Relaxed point defects in HoH2I (R-3m)

Each is one defect in a periodic cell, named by the atoms that it adds and removes. Nearby atoms may have rearranged, and its site needn't be the most stable one. Unless it was free, the lattice is the bulk crystal's, which may come from another functional.

One I vacancy (H28Ho14I13, charge +1), loosely relaxed in r2SCAN+rVV10:
55
Lattice="-9.5361 -3.3034 0 -7.6289 6.6068 0 -1.9072 -1.1011 -10.9731" pbc="T T T"
I -9.517 -3.311 -9.205
I -15.236 0.002 -9.218
I -11.43 -0.003 -9.214
I -7.602 -0.002 -9.222
I -3.8 -0.022 -9.215
I -13.313 3.32 -9.223
I -9.528 3.328 -9.206
Ho -13.345 -1.111 -7.077
Ho -9.524 -1.104 -7.078
Ho -5.716 -1.108 -7.071
Ho -15.238 2.198 -7.076
Ho -11.435 2.191 -7.074
Ho -7.618 2.192 -7.08
Ho -9.526 5.504 -7.053
H -11.422 -2.2 -6.858
H -7.607 -2.199 -6.907
H -13.328 1.099 -6.911
H -9.514 1.103 -6.913
H -5.704 1.102 -6.919
H -11.421 4.409 -6.855
H -7.606 4.406 -6.866
H -9.5 -3.296 -6.143
H -11.426 0.008 -6.109
H -7.612 0.004 -6.107
H -3.822 0.02 -6.144
H -13.336 3.298 -6.111
H -9.516 3.283 -6.144
H -5.696 3.303 -6.107
H -13.353 -1.113 -4.859
H -9.554 -1.128 -4.865
H -5.718 -1.108 -4.862
H -15.281 2.193 -4.861
H -11.453 2.209 -4.862
H -7.655 2.206 -4.864
H -9.558 5.501 -4.785
H -7.614 -2.196 -4.102
H -13.37 1.098 -4.06
H -9.56 1.063 -4.117
H -5.759 1.114 -4.122
Ho -9.469 -3.264 -4.006
H -11.458 -2.276 -3.964
Ho -3.891 0.045 -4.017
Ho -9.548 3.219 -4.01
H -11.404 4.43 -3.966
H -7.702 4.43 -3.976
Ho -11.462 -0.018 -3.922
Ho -7.632 0.001 -3.93
Ho -13.337 3.31 -3.926
Ho -5.741 3.326 -3.919
I -9.571 -1.18 -1.777
I -5.65 -1.088 -1.772
I -3.8 2.122 -1.775
I -15.351 2.214 -1.764
I -11.427 2.253 -1.774
I -7.707 2.252 -1.777

One I vacancy (H28Ho14I13, charge -1), loosely relaxed in r2SCAN+rVV10:
55
Lattice="-9.5361 -3.3034 0 -7.6289 6.6068 0 -1.9072 -1.1011 -10.9731" pbc="T T T"
I -9.498 -3.305 -9.217
I -15.233 0.01 -9.21
I -11.414 0.008 -9.206
I -7.601 -0.006 -9.198
I -3.807 -0.026 -9.222
I -13.313 3.321 -9.211
I -9.523 3.312 -9.217
Ho -9.521 5.499 -7.075
H -11.414 -2.205 -6.952
Ho -13.339 -1.118 -7.047
Ho -9.523 -1.114 -7.04
Ho -5.701 -1.103 -7.028
Ho -15.25 2.2 -7.037
Ho -11.427 2.203 -7.042
Ho -7.62 2.211 -7.04
H -7.602 4.407 -6.958
H -7.603 -2.195 -6.909
H -13.325 1.098 -6.895
H -9.512 1.102 -6.913
H -5.701 1.106 -6.912
H -11.414 4.406 -6.95
H -9.523 -3.313 -6.148
H -11.419 0.008 -6.129
H -7.607 0.008 -6.103
H -3.787 -0.004 -6.145
H -13.343 3.302 -6.122
H -9.514 3.326 -6.142
H -5.695 3.298 -6.13
H -13.364 -1.103 -4.873
H -9.556 -1.104 -4.871
H -5.729 -1.126 -4.861
H -15.289 2.18 -4.869
H -11.468 2.195 -4.872
H -7.635 2.224 -4.865
H -9.549 5.501 -4.732
H -11.461 -2.189 -4.113
H -7.645 -2.204 -4.058
H -9.543 1.084 -4.066
H -11.475 4.391 -4.074
Ho -9.629 -3.354 -3.966
Ho -3.742 -0.05 -3.964
H -13.375 1.093 -4.048
H -5.764 1.108 -4.036
Ho -9.546 3.405 -3.958
H -7.655 4.403 -4.025
Ho -11.433 0.005 -3.925
Ho -7.629 -0.008 -3.9
Ho -13.376 3.315 -3.928
Ho -5.749 3.289 -3.91
I -9.579 -1.185 -1.775
I -5.673 -1.103 -1.757
I -3.78 2.113 -1.785
I -15.347 2.203 -1.767
I -7.706 2.249 -1.765
I -11.437 2.265 -1.781

One H vacancy (H27Ho14I14, charge +1), loosely relaxed in r2SCAN+rVV10:
55
Lattice="-9.5361 -3.3034 0 -7.6289 6.6068 0 -1.9072 -1.1011 -10.9731" pbc="T T T"
I -9.509 -3.302 -9.218
I -15.25 0.005 -9.227
I -11.444 -0.02 -9.217
I -7.653 0.022 -9.218
I -3.811 -0.05 -9.128
I -13.314 3.323 -9.141
I -9.564 3.326 -9.131
Ho -13.361 -1.083 -7.067
Ho -9.533 -1.104 -7.053
Ho -15.268 2.173 -7.062
Ho -7.601 2.198 -7.072
Ho -5.844 -1.038 -7.033
Ho -11.437 2.057 -7.024
Ho -9.403 5.578 -7.009
H -13.359 1.113 -6.873
H -9.505 1.113 -6.853
H -5.697 1.114 -6.863
H -7.614 4.385 -6.882
H -11.454 -2.182 -6.837
H -7.623 -2.235 -6.848
H -9.527 -3.319 -6.144
H -3.807 -0.293 -6.141
H -11.448 0.008 -6.141
H -7.618 -0.004 -6.145
H -5.712 3.311 -6.129
H -13.079 3.449 -6.147
H -9.774 3.465 -6.132
H -13.359 -1.172 -4.9
H -9.549 -1.107 -4.884
H -5.793 -1.077 -4.873
H -11.448 2.132 -4.867
H -15.207 2.235 -4.899
H -7.684 2.229 -4.897
H -9.485 5.549 -4.857
H -11.449 4.405 -4.205
H -7.644 -2.199 -4.056
H -13.358 1.077 -4.083
H -9.548 1.094 -4.061
H -5.751 1.107 -4.076
H -7.624 4.414 -4.088
H -11.453 -2.204 -4.046
Ho -9.538 -3.283 -3.903
Ho -11.438 -0.001 -3.903
Ho -7.639 -0.003 -3.908
Ho -3.816 0.007 -3.93
Ho -13.35 3.311 -3.938
Ho -9.535 3.311 -3.927
Ho -5.721 3.306 -3.903
I -9.545 -1.103 -1.753
I -5.725 -1.095 -1.786
I -15.273 2.214 -1.775
I -11.44 2.204 -1.789
I -7.649 2.189 -1.773
I -3.819 2.186 -1.768
I -9.546 5.512 -1.784

One H vacancy (H27Ho14I14, charge -1), loosely relaxed in r2SCAN+rVV10:
55
Lattice="-9.5361 -3.3034 0 -7.6289 6.6068 0 -1.9072 -1.1011 -10.9731" pbc="T T T"
I -9.516 -3.308 -9.208
I -15.248 0.008 -9.2
I -11.415 -0.001 -9.204
I -7.615 -0.006 -9.219
I -3.797 -0.02 -9.172
I -13.324 3.313 -9.169
I -9.512 3.312 -9.158
Ho -13.341 -1.104 -7.047
Ho -9.525 -1.116 -7.045
Ho -5.713 -1.102 -7.019
Ho -15.246 2.194 -7.041
Ho -11.43 2.206 -7.016
Ho -7.612 2.183 -7.032
Ho -9.529 5.501 -7.006
H -11.418 -2.18 -6.902
H -7.625 -2.202 -6.897
H -13.332 1.096 -6.9
H -9.501 1.084 -6.905
H -5.694 1.11 -6.911
H -7.593 4.398 -6.88
H -9.55 -3.303 -6.117
H -11.415 0.029 -6.117
H -7.585 -0.004 -6.112
H -3.793 -0.021 -6.143
H -13.34 3.304 -6.136
H -9.537 3.306 -6.14
H -5.693 3.303 -6.125
H -13.361 -1.069 -4.87
H -9.548 -1.107 -4.861
H -5.734 -1.106 -4.85
H -15.312 2.184 -4.866
H -7.627 2.189 -4.865
H -11.466 2.203 -4.844
H -9.544 5.507 -4.843
H -11.463 -2.212 -4.081
H -7.642 -2.201 -4.079
H -13.368 1.114 -4.072
H -9.567 1.101 -4.089
H -5.734 1.09 -4.068
H -7.667 4.401 -4.08
Ho -3.826 -0.047 -3.991
Ho -13.32 3.337 -3.978
Ho -9.593 3.338 -3.982
Ho -9.543 -3.304 -3.941
Ho -11.456 0 -3.934
Ho -7.639 0.013 -3.937
Ho -5.732 3.313 -3.945
H -11.469 4.405 -3.887
I -9.552 -1.11 -1.782
I -5.753 -1.094 -1.772
I -15.267 2.218 -1.789
I -11.464 2.194 -1.772
I -7.667 2.201 -1.797
I -3.828 2.183 -1.801
I -9.558 5.525 -1.772

One Ho vacancy (H28Ho13I14, charge -3), relaxed in r2SCAN+rVV10:
55
Lattice="-9.5361 -3.3034 0 -7.6289 6.6068 0 -1.9072 -1.1011 -10.9731" pbc="T T T"
I -7.615 -0.003 -9.28
I -9.538 -3.313 -9.174
I -15.26 0.019 -9.214
I -11.446 -0.035 -9.211
I -3.773 0 -9.168
I -13.313 3.309 -9.205
I -9.519 3.323 -9.183
Ho -9.526 -1.142 -7.071
Ho -5.676 -1.072 -7.077
H -9.486 1.044 -7.064
Ho -11.386 2.203 -7.054
Ho -7.671 2.218 -7.084
H -7.572 -2.142 -7.017
Ho -13.368 -1.155 -7.049
H -5.776 1.116 -7.046
Ho -15.271 2.233 -7.047
H -13.319 1.095 -6.936
H -11.429 -1.964 -6.599
H -11.627 4.292 -6.624
H -7.416 4.286 -6.611
H -9.237 -3.134 -6.068
H -7.621 0.012 -6.12
H -11.337 0.204 -6.1
H -4.1 0.157 -6.055
H -9.535 2.962 -6.059
H -13.526 3.238 -6.102
H -5.542 3.185 -6.094
H -5.774 -1.151 -4.865
H -13.264 -1.081 -4.852
H -9.561 -1.066 -4.862
H -7.591 2.194 -4.866
H -15.294 2.122 -4.847
H -11.53 2.263 -4.849
H -9.555 5.503 -4.734
H -7.669 -2.219 -4.113
H -13.372 1.098 -4.084
H -9.555 1.119 -4.136
H -5.721 1.086 -4.13
Ho -9.593 -3.335 -4.011
H -11.445 -2.204 -3.976
Ho -11.449 -0.004 -3.998
Ho -7.637 0.003 -3.978
Ho -3.763 -0.016 -3.994
Ho -13.359 3.313 -3.99
Ho -5.742 3.31 -3.992
Ho -9.557 3.368 -4.006
H -11.473 4.413 -3.981
H -7.657 4.391 -3.987
I -9.555 -1.107 -1.813
I -5.743 -1.095 -1.812
I -15.278 2.207 -1.809
I -11.456 2.185 -1.81
I -7.66 2.195 -1.817
I -3.849 2.203 -1.815
I -9.554 5.503 -1.701

One interstitial I atom (H28Ho14I15, charge +1), loosely relaxed in r2SCAN+rVV10:
57
Lattice="-9.5361 -3.3034 0 -7.6289 6.6068 0 -1.9072 -1.1011 -10.9731" pbc="T T T"
I -11.379 0.024 -9.254
I -7.547 0.005 -9.264
I -9.51 -3.299 -9.219
I -15.19 0.002 -9.223
I -13.279 3.322 -9.221
I -3.68 0.056 -9.065
I -9.423 3.346 -9.072
Ho -13.3 -1.059 -7.05
Ho -9.494 -1.1 -7.114
Ho -5.682 -1.109 -7.09
Ho -15.22 2.216 -7.101
Ho -11.407 2.196 -7.079
Ho -7.561 2.178 -7.07
H -7.585 -2.187 -6.969
Ho -9.479 5.515 -6.968
H -13.31 1.129 -6.946
H -9.478 1.104 -6.914
H -5.65 1.098 -6.909
H -11.397 4.407 -6.865
H -11.377 -2.168 -6.83
H -7.554 4.405 -6.827
H -11.427 0.044 -6.159
H -7.592 -0.016 -6.196
H -13.339 3.303 -6.17
H -5.663 3.289 -6.175
H -9.484 -3.284 -6.127
H -3.754 -0.01 -6.098
H -9.501 3.321 -6.105
H -13.379 -1.106 -4.861
H -9.594 -1.131 -4.916
H -5.734 -1.134 -4.906
H -15.323 2.159 -4.911
H -11.459 2.221 -4.892
H -7.657 2.183 -4.888
H -9.531 5.508 -4.735
H -7.693 -2.26 -4.233
H -13.401 1.099 -4.183
H -9.571 1.057 -4.162
H -5.785 1.088 -4.181
Ho -7.684 -0.089 -4.052
Ho -9.575 -3.304 -3.965
H -11.535 -2.219 -3.982
Ho -11.485 -0.001 -3.994
Ho -3.938 0.052 -3.962
Ho -9.551 3.202 -3.967
Ho -13.343 3.291 -4.012
Ho -5.797 3.342 -4.033
H -11.418 4.431 -3.991
H -7.697 4.371 -4.024
I -5.898 -1.209 -1.885
I -11.503 2.135 -1.855
I -15.278 2.284 -1.872
I -9.611 -1.105 -1.849
I -7.498 1.896 -1.812
I -4.02 2.589 -1.778
I -8.965 4.419 -1.224
I -2.815 0.015 -1.125

One interstitial I atom (H28Ho14I15, charge -1), relaxed in r2SCAN+rVV10:
57
Lattice="-9.5361 -3.3034 0 -7.6289 6.6068 0 -1.9072 -1.1011 -10.9731" pbc="T T T"
I -9.669 5.444 -10.605
I -11.51 -0.126 -9.163
I -15.354 0.093 -9.172
I -13.252 3.32 -9.18
I -7.633 -0.054 -9.081
I -9.217 -3.122 -9.019
I -4.232 0.26 -8.982
I -9.535 2.803 -9.002
Ho -9.581 5.469 -7.25
Ho -11.484 2.121 -6.984
Ho -15.247 2.208 -6.979
H -11.43 4.376 -6.958
H -11.481 -2.236 -6.864
Ho -13.412 -1.068 -6.945
Ho -9.556 -1.122 -6.943
Ho -5.75 -1.119 -6.938
H -13.375 1.097 -6.919
Ho -7.636 2.164 -6.939
H -7.655 4.412 -6.893
H -7.593 -2.215 -6.725
H -9.563 1.028 -6.686
H -5.761 1.103 -6.595
H -9.518 -3.294 -6.116
H -3.833 -0.055 -6.122
H -11.527 -0.03 -6.082
H -13.312 3.274 -6.09
H -9.536 3.276 -6.14
H -5.734 3.342 -6.072
H -7.673 -0.041 -6.05
H -9.576 5.485 -4.997
H -9.615 -1.113 -4.819
H -5.79 -1.083 -4.794
H -15.282 2.222 -4.839
H -11.46 2.162 -4.827
H -7.655 2.173 -4.795
H -3.905 2.161 -4.801
H -11.52 4.381 -4.189
H -11.511 -2.209 -4.108
H -7.687 -2.199 -4.054
H -13.393 1.078 -4.149
H -9.582 1.103 -4.074
H -7.666 4.374 -4.128
Ho -9.591 -3.316 -3.983
Ho -3.876 -0.009 -3.984
Ho -9.59 3.284 -4.004
Ho -11.479 0.006 -3.93
Ho -7.651 0.024 -3.904
H -5.773 1.094 -3.947
Ho -13.395 3.296 -3.946
Ho -5.746 3.27 -3.915
I -9.689 5.425 -1.99
I -9.58 -1.026 -1.915
I -15.223 2.136 -1.919
I -11.492 2.2 -1.782
I -5.783 -1.135 -1.75
I -7.69 2.246 -1.739
I -3.826 2.163 -1.745

One interstitial H atom (H29Ho14I14, charge +1), loosely relaxed in r2SCAN+rVV10:
57
Lattice="-9.5361 -3.3034 0 -7.6289 6.6068 0 -1.9072 -1.1011 -10.9731" pbc="T T T"
I -9.549 -3.323 -9.354
I -15.229 0.023 -9.335
H -16.148 1.726 -9.345
I -11.402 -0.017 -9.222
I -7.614 0.006 -9.216
I -3.803 0.03 -9.232
I -13.339 3.293 -9.22
I -9.519 3.325 -9.229
Ho -5.702 -1.091 -7.064
Ho -11.418 2.205 -7.061
Ho -7.618 2.208 -7.062
H -7.57 4.44 -7.051
Ho -9.533 5.5 -7.051
H -7.603 -2.201 -6.955
Ho -13.297 -1.111 -7.04
Ho -9.5 -1.082 -7.035
Ho -15.2 2.223 -7.002
H -11.383 -2.204 -6.943
H -13.319 1.103 -6.941
H -9.5 1.116 -6.899
H -5.688 1.137 -6.948
H -11.413 4.417 -6.921
H -9.489 -3.299 -6.165
H -9.48 3.333 -6.153
H -5.696 3.332 -6.165
H -11.419 0.01 -6.138
H -7.597 -0.002 -6.141
H -3.783 0.022 -6.147
H -13.325 3.311 -6.14
H -13.354 -1.095 -4.878
H -9.541 -1.092 -4.876
H -5.716 -1.095 -4.886
H -15.24 2.211 -4.87
H -11.434 2.211 -4.889
H -7.629 2.194 -4.892
H -9.541 5.514 -4.89
H -11.451 -2.191 -4.111
H -7.634 -2.197 -4.115
H -13.352 1.108 -4.106
H -9.538 1.106 -4.095
H -5.721 1.104 -4.104
H -11.442 4.408 -4.1
H -7.627 4.411 -4.146
Ho -9.539 -3.287 -3.95
Ho -11.435 0.02 -3.931
Ho -7.616 0.016 -3.935
Ho -3.804 0.006 -3.946
Ho -13.334 3.323 -3.936
Ho -9.522 3.319 -3.947
Ho -5.715 3.309 -3.942
I -9.542 -1.099 -1.799
I -5.708 -1.089 -1.792
I -15.271 2.214 -1.81
I -11.427 2.222 -1.794
I -7.636 2.205 -1.796
I -3.818 2.19 -1.798
I -9.54 5.512 -1.798

One interstitial H atom (H29Ho14I14, charge -1), loosely relaxed in r2SCAN+rVV10:
57
Lattice="-9.5361 -3.3034 0 -7.6289 6.6068 0 -1.9072 -1.1011 -10.9731" pbc="T T T"
I -9.479 -3.28 -9.178
I -11.415 0.017 -9.203
I -7.611 0.022 -9.203
I -3.801 0.018 -9.201
I -15.229 0.051 -9.188
I -13.336 3.315 -9.172
I -9.495 3.311 -9.195
Ho -13.354 -1.094 -7.035
Ho -9.534 -1.097 -7.037
Ho -5.707 -1.102 -7.048
Ho -15.241 2.21 -7.038
Ho -11.427 2.22 -7.047
Ho -7.6 2.199 -7.027
Ho -9.508 5.527 -7.046
H -11.423 -2.187 -6.91
H -7.604 -2.184 -6.89
H -13.318 1.115 -6.885
H -9.514 1.115 -6.923
H -5.695 1.108 -6.9
H -11.408 4.427 -6.894
H -7.603 4.415 -6.88
H -9.525 -3.291 -6.109
H -11.416 0.015 -6.118
H -7.605 0.012 -6.12
H -3.794 0.015 -6.123
H -13.325 3.322 -6.123
H -9.512 3.308 -6.117
H -5.702 3.302 -6.113
H -13.374 -1.112 -4.857
H -9.564 -1.115 -4.858
H -5.741 -1.101 -4.863
H -15.283 2.186 -4.853
H -11.452 2.191 -4.867
H -7.648 2.186 -4.853
H -9.561 5.502 -4.861
H -11.466 -2.215 -4.051
H -7.66 -2.214 -4.094
H -13.374 1.082 -4.086
H -9.555 1.087 -4.067
H -5.745 1.095 -4.076
H -11.467 4.392 -4.095
H -7.666 4.385 -4.084
Ho -9.553 -3.321 -3.933
Ho -11.439 -0.005 -3.932
Ho -7.624 -0.002 -3.947
Ho -3.841 0 -3.94
Ho -13.369 3.295 -3.936
Ho -9.554 3.283 -3.936
Ho -5.746 3.309 -3.927
I -5.766 -1.154 -1.791
I -9.541 -1.124 -1.775
I -15.28 2.207 -1.806
I -11.481 2.196 -1.798
I -7.65 2.178 -1.77
I -3.843 2.183 -1.778
I -9.567 5.484 -1.777
H -13.364 3.305 0

One interstitial Ho atom (H28Ho15I14, charge +3), relaxed in r2SCAN+rVV10:
57
Lattice="-9.5361 -3.3034 0 -7.6289 6.6068 0 -1.9072 -1.1011 -10.9731" pbc="T T T"
I -9.631 -3.244 -9.239
I -15.242 -0.119 -9.243
I -11.415 0.012 -9.203
I -7.62 0.013 -9.198
I -3.815 0.002 -9.206
I -9.526 3.283 -9.202
I -13.243 3.362 -9.228
H -7.61 -2.211 -6.951
Ho -13.29 -1.126 -7.046
Ho -9.516 -1.075 -7.036
Ho -5.73 -1.047 -7.023
Ho -15.255 2.193 -7.005
Ho -11.413 2.168 -7.018
Ho -7.653 2.197 -7.029
H -7.606 4.42 -6.976
Ho -9.572 5.464 -7.047
H -11.394 -2.219 -6.93
H -13.344 1.105 -6.946
H -5.699 1.14 -6.908
H -11.459 4.39 -6.884
H -9.516 1.102 -6.824
H -9.512 -3.301 -6.142
H -11.435 -0.009 -6.121
H -7.611 0.001 -6.112
H -3.794 0.009 -6.124
H -13.349 3.296 -6.135
H -9.509 3.318 -6.115
H -5.715 3.319 -6.146
H -13.367 -1.102 -4.864
H -9.544 -1.091 -4.856
H -7.649 2.193 -4.852
H -9.562 5.492 -4.86
H -5.728 -1.116 -4.83
H -15.259 2.21 -4.84
H -11.467 2.2 -4.833
H -11.461 -2.203 -4.152
H -5.743 1.064 -4.068
H -7.613 4.419 -4.092
Ho -9.566 -3.269 -3.956
H -7.635 -2.204 -4.032
H -13.369 1.11 -4.025
H -9.585 1.118 -4.046
Ho -13.353 3.311 -3.971
Ho -5.714 3.25 -3.957
H -11.466 4.39 -4
Ho -11.462 -0.024 -3.942
Ho -7.689 0.029 -3.93
Ho -3.788 0.008 -3.941
Ho -9.501 3.342 -3.933
I -9.563 -1.112 -1.776
I -7.628 2.213 -1.77
I -3.824 2.203 -1.778
I -9.54 5.514 -1.773
I -5.74 -0.985 -1.735
I -15.364 2.137 -1.746
I -11.35 2.143 -1.738
Ho -13.351 3.304 -0.001

One interstitial Ho atom (H28Ho15I14, charge +2, atomic moments summing to 0.7 μB), relaxed in r2SCAN+rVV10:
57
Lattice="-9.5361 -3.3034 0 -7.6289 6.6068 0 -1.9072 -1.1011 -10.9731" pbc="T T T"
I -9.622 -3.249 -9.207
I -15.244 -0.13 -9.233
I -11.423 0.012 -9.208
I -7.625 -0.001 -9.189
I -3.812 0 -9.203
I -9.518 3.294 -9.204
I -13.253 3.367 -9.2
Ho -13.295 -1.121 -7.042
Ho -9.517 -1.076 -7.015
Ho -5.728 -1.057 -7.014
H -13.342 1.106 -6.976
Ho -15.245 2.214 -6.987
Ho -11.419 2.174 -7.028
Ho -7.653 2.198 -7.028
H -7.601 4.419 -6.979
Ho -9.562 5.471 -7.047
H -11.399 -2.219 -6.933
H -7.608 -2.203 -6.925
H -5.701 1.135 -6.906
H -11.451 4.394 -6.888
H -9.521 1.11 -6.842
H -9.515 -3.298 -6.129
H -11.44 -0.014 -6.132
H -7.615 0.003 -6.109
H -3.795 0.007 -6.124
H -13.346 3.292 -6.139
H -9.507 3.319 -6.115
H -5.713 3.321 -6.144
H -13.363 -1.104 -4.867
H -7.648 2.195 -4.852
H -9.564 5.491 -4.86
H -9.538 -1.086 -4.846
H -5.73 -1.118 -4.832
H -15.261 2.214 -4.836
H -11.464 2.197 -4.848
H -11.457 -2.211 -4.134
H -13.371 1.102 -4.051
H -5.741 1.068 -4.071
H -7.621 4.415 -4.089
H -7.637 -2.206 -4.001
Ho -11.462 -0.024 -3.964
H -9.58 1.119 -4.043
Ho -13.363 3.291 -3.987
Ho -5.714 3.26 -3.965
H -11.471 4.392 -3.997
Ho -9.559 -3.276 -3.948
Ho -7.684 0.023 -3.932
Ho -3.788 0.007 -3.946
Ho -9.511 3.338 -3.93
I -9.56 -1.112 -1.771
I -15.355 2.134 -1.774
I -11.357 2.145 -1.768
I -7.631 2.214 -1.774
I -3.817 2.21 -1.786
I -9.551 5.511 -1.77
I -5.735 -0.971 -1.744
Ho -13.351 3.303 -0.002

I in place of one Ho atom (H28Ho13I15, charge +2), loosely relaxed in r2SCAN+rVV10:
56
Lattice="-9.5361 -3.3034 0 -7.6289 6.6068 0 -1.9072 -1.1011 -10.9731" pbc="T T T"
I -9.411 -3.231 -9.331
I -9.556 3.203 -9.281
I -7.625 0.015 -9.202
I -3.894 0.087 -9.242
I -11.464 -0.064 -9.143
I -15.288 0.019 -9.129
I -13.263 3.327 -9.107
I -9.495 5.504 -7.323
H -11.475 -2.408 -6.954
Ho -13.464 -1.096 -6.966
Ho -9.477 -1.146 -7.033
Ho -5.778 -0.995 -6.989
Ho -11.405 2.054 -6.99
Ho -7.702 2.152 -7.001
Ho -15.197 2.257 -7.016
H -7.738 4.456 -6.998
H -7.547 -2.176 -6.884
H -9.531 0.99 -6.93
H -5.812 1.167 -6.898
H -11.03 4.631 -6.853
H -13.343 1.106 -6.77
H -9.293 -3.211 -6.097
H -11.443 -0.101 -6.088
H -7.627 -0.005 -6.105
H -9.577 2.996 -6.051
H -13.19 3.398 -6.092
H -5.804 3.378 -6.082
H -4.083 0.156 -6.032
H -9.412 5.519 -5.48
H -13.439 -1.064 -4.795
H -9.501 -1.123 -4.84
H -5.773 -1.066 -4.801
H -11.456 2.108 -4.807
H -7.675 2.161 -4.807
H -15.188 2.271 -4.833
H -11.364 4.449 -4.356
H -11.474 -2.312 -4.326
H -7.728 4.465 -4.328
H -7.597 -2.182 -4.018
H -9.572 1.04 -4.049
H -13.371 1.101 -4.003
H -5.785 1.134 -4.029
Ho -9.443 -3.231 -3.919
Ho -11.479 -0.016 -3.883
Ho -7.645 0.006 -3.857
Ho -3.941 0.066 -3.883
Ho -9.55 3.174 -3.901
Ho -13.335 3.307 -3.891
Ho -5.742 3.333 -3.877
I -9.548 5.5 -1.893
I -9.573 -1.101 -1.743
I -5.737 -1.102 -1.73
I -15.283 2.196 -1.746
I -11.46 2.203 -1.735
I -7.642 2.218 -1.728
I -3.833 2.214 -1.731

I in place of one Ho atom (H28Ho13I15, charge -2), loosely relaxed in r2SCAN+rVV10:
56
Lattice="-9.5361 -3.3034 0 -7.6289 6.6068 0 -1.9072 -1.1011 -10.9731" pbc="T T T"
I -7.625 0.001 -9.391
I -15.272 0.044 -9.281
I -11.469 -0.041 -9.266
I -13.323 3.302 -9.301
I -3.776 -0.02 -9.186
I -9.511 3.357 -9.189
I -9.588 -3.305 -9.136
H -9.455 1.043 -7.259
H -7.581 -2.104 -7.191
Ho -5.752 -1.086 -7.153
H -5.826 1.094 -7.208
Ho -13.467 -1.148 -7.117
Ho -9.505 -1.058 -7.121
Ho -11.371 2.142 -7.127
Ho -7.631 2.178 -7.149
Ho -15.222 2.294 -7.112
H -13.316 1.078 -6.869
H -11.782 4.203 -6.778
H -7.233 4.209 -6.704
H -11.458 -1.721 -6.638
H -7.634 0.019 -6.14
H -11.108 0.295 -6.085
H -5.593 3.036 -6.105
H -13.607 3.336 -6.114
H -8.968 -2.988 -6.017
H -4.375 0.297 -6.037
H -9.555 2.637 -6.02
I -9.532 5.499 -5.987
H -13.3 -1.056 -4.894
H -9.508 -1.074 -4.859
H -5.788 -1.105 -4.877
H -15.24 2.127 -4.874
H -11.544 2.24 -4.883
H -7.624 2.161 -4.871
H -9.516 5.541 -4.238
H -7.577 -2.184 -4.106
H -9.564 1.033 -4.121
H -13.366 1.092 -4.072
H -5.787 1.133 -4.138
Ho -9.383 -3.212 -4.001
H -11.444 -2.209 -4.028
Ho -11.463 -0.044 -4.038
Ho -7.635 0.004 -3.975
Ho -3.974 0.077 -4.011
Ho -9.547 3.126 -4.016
Ho -13.324 3.299 -4.009
Ho -5.748 3.335 -4.016
H -11.476 4.416 -4.045
H -7.643 4.383 -4.025
I -9.557 5.497 -1.933
I -9.557 -1.094 -1.802
I -5.741 -1.107 -1.81
I -15.259 2.207 -1.799
I -11.447 2.161 -1.82
I -7.642 2.192 -1.812
I -3.866 2.2 -1.823

I in place of one Ho atom (H28Ho13I15, charge -4), relaxed in r2SCAN+rVV10:
56
Lattice="-9.5361 -3.3034 0 -7.6289 6.6068 0 -1.9072 -1.1011 -10.9731" pbc="T T T"
I -7.6 -0.005 -9.395
I -9.525 -3.281 -9.273
I -15.249 0.032 -9.295
I -11.457 -0.021 -9.293
I -3.814 0.01 -9.191
I -13.333 3.282 -9.216
I -9.499 3.296 -9.231
H -9.455 1.018 -7.253
H -7.584 -2.098 -7.22
H -5.822 1.109 -7.194
Ho -13.436 -1.148 -7.103
Ho -9.501 -1.086 -7.141
Ho -5.741 -1.076 -7.125
Ho -11.355 2.15 -7.114
Ho -7.641 2.182 -7.143
Ho -15.254 2.279 -7.102
H -13.317 1.096 -6.909
H -7.219 4.174 -6.802
H -11.441 -1.714 -6.743
H -11.846 4.164 -6.736
I -9.513 5.495 -6.254
H -7.628 0.01 -6.159
H -11.179 0.279 -6.118
H -5.561 3.085 -6.112
H -13.675 3.323 -6.108
H -8.961 -2.959 -6.023
H -4.374 0.301 -6.011
H -9.547 2.624 -6.01
H -5.798 -1.165 -4.907
H -13.228 -1.05 -4.918
H -9.56 -1.037 -4.91
H -15.294 2.076 -4.899
H -7.569 2.202 -4.91
H -11.58 2.267 -4.919
Ho -9.604 -3.352 -4.072
H -7.658 -2.21 -4.097
H -13.375 1.099 -4.096
H -9.54 1.113 -4.128
H -5.73 1.093 -4.129
Ho -9.545 3.395 -4.071
H -11.432 -2.191 -4.027
Ho -3.709 -0.05 -4.038
Ho -11.43 0.013 -4.047
Ho -7.632 -0.002 -3.996
Ho -13.377 3.314 -4.032
Ho -5.735 3.292 -4.015
H -11.475 4.404 -4.031
H -7.637 4.38 -4.017
H -9.508 5.498 -3.736
I -9.561 -1.107 -1.852
I -5.734 -1.095 -1.856
I -11.454 2.193 -1.862
I -3.834 2.201 -1.862
I -15.284 2.209 -1.841
I -7.663 2.197 -1.85
I -9.585 5.523 -1.181
